Relaxed surfaces of CYb2 (P-3m1)

Miller indices refer to the conventional cell with roughly a = 3.6 Å, c = 5.9 Å. A slab's termination, or an adsorbate's site, needn't be the most stable one. Unless it was free, the lattice is the bulk crystal's, which may come from another functional.

A (0001) slab (2 C and 4 Yb atoms), relaxed in r2SCAN:
6
Lattice="3.5778 0 0 -1.7889 3.0985 0 0 0 24.125" pbc="T T F"
Yb 1.789 1.033 7.661
C 0 0 8.884
Yb 0 2.066 10.243
Yb 1.789 1.033 13.882
C 0 0 15.241
Yb 0 2.066 16.465

A (01-13) slab (12 C and 24 Yb atoms), relaxed in r2SCAN:
36
Lattice="3.5778 0 0 0 22.4385 0 0 0 24.9147" pbc="T T F"
Yb 1.789 1.323 7.671
Yb 0 12.542 7.671
C 1.789 11.083 8.336
C 0 22.302 8.336
Yb 0 9.523 8.6
Yb 1.789 20.742 8.6
Yb 0 4.103 9.327
Yb 1.789 15.322 9.327
C 1.789 2.569 9.783
C 0 13.788 9.783
Yb 0 0.95 10.411
Yb 1.789 12.169 10.411
Yb 1.789 6.746 11.112
Yb 0 17.965 11.112
C 0 5.15 11.534
C 1.789 16.37 11.534
Yb 1.789 3.556 12.031
Yb 0 14.776 12.031
Yb 0 9.279 12.883
Yb 1.789 20.499 12.883
C 1.789 7.685 13.381
C 0 18.905 13.381
Yb 0 6.09 13.802
Yb 1.789 17.309 13.802
Yb 0 0.667 14.504
Yb 1.789 11.886 14.504
C 0 10.267 15.132
C 1.789 21.486 15.132
Yb 1.789 8.733 15.588
Yb 0 19.952 15.588
Yb 1.789 3.313 16.315
Yb 0 14.532 16.315
C 0 1.753 16.579
C 1.789 12.972 16.579
Yb 1.789 0.294 17.243
Yb 0 11.513 17.243

A (01-13) slab (12 C and 24 Yb atoms), relaxed in r2SCAN with the first 14 atoms held:
36
Lattice="3.5778 0 0 0 22.4385 0 0 0 26.6497" pbc="T T F"
C 0 5.134 11.59
C 1.789 16.354 11.59
Yb 1.789 3.55 12.09
Yb 0 14.769 12.09
Yb 0 9.286 12.825
Yb 1.789 20.505 12.825
C 1.789 7.701 13.325
C 0 18.921 13.325
Yb 0 6.117 13.825
Yb 1.789 17.336 13.825
Yb 0 0.634 14.56
Yb 1.789 11.853 14.56
C 0 10.269 15.06
C 1.789 21.488 15.06
Yb 1.789 1.288 7.708
C 0 22.27 8.361
Yb 1.789 20.704 8.607
Yb 0 4.023 9.38
Yb 1.789 15.251 9.376
C 1.789 2.514 9.844
C 0 13.757 9.983
Yb 1.789 12.192 10.227
Yb 0 0.895 10.451
Yb 1.789 6.699 11.128
Yb 0 17.921 11.104
Yb 1.789 8.701 15.546
Yb 0 19.923 15.522
Yb 1.789 3.288 16.199
Yb 0 14.43 16.422
C 1.789 12.865 16.667
C 0 1.67 16.806
Yb 1.789 0.161 17.27
Yb 0 11.37 17.274
Yb 0 5.919 18.043
C 1.789 4.353 18.289
Yb 0 2.896 18.942
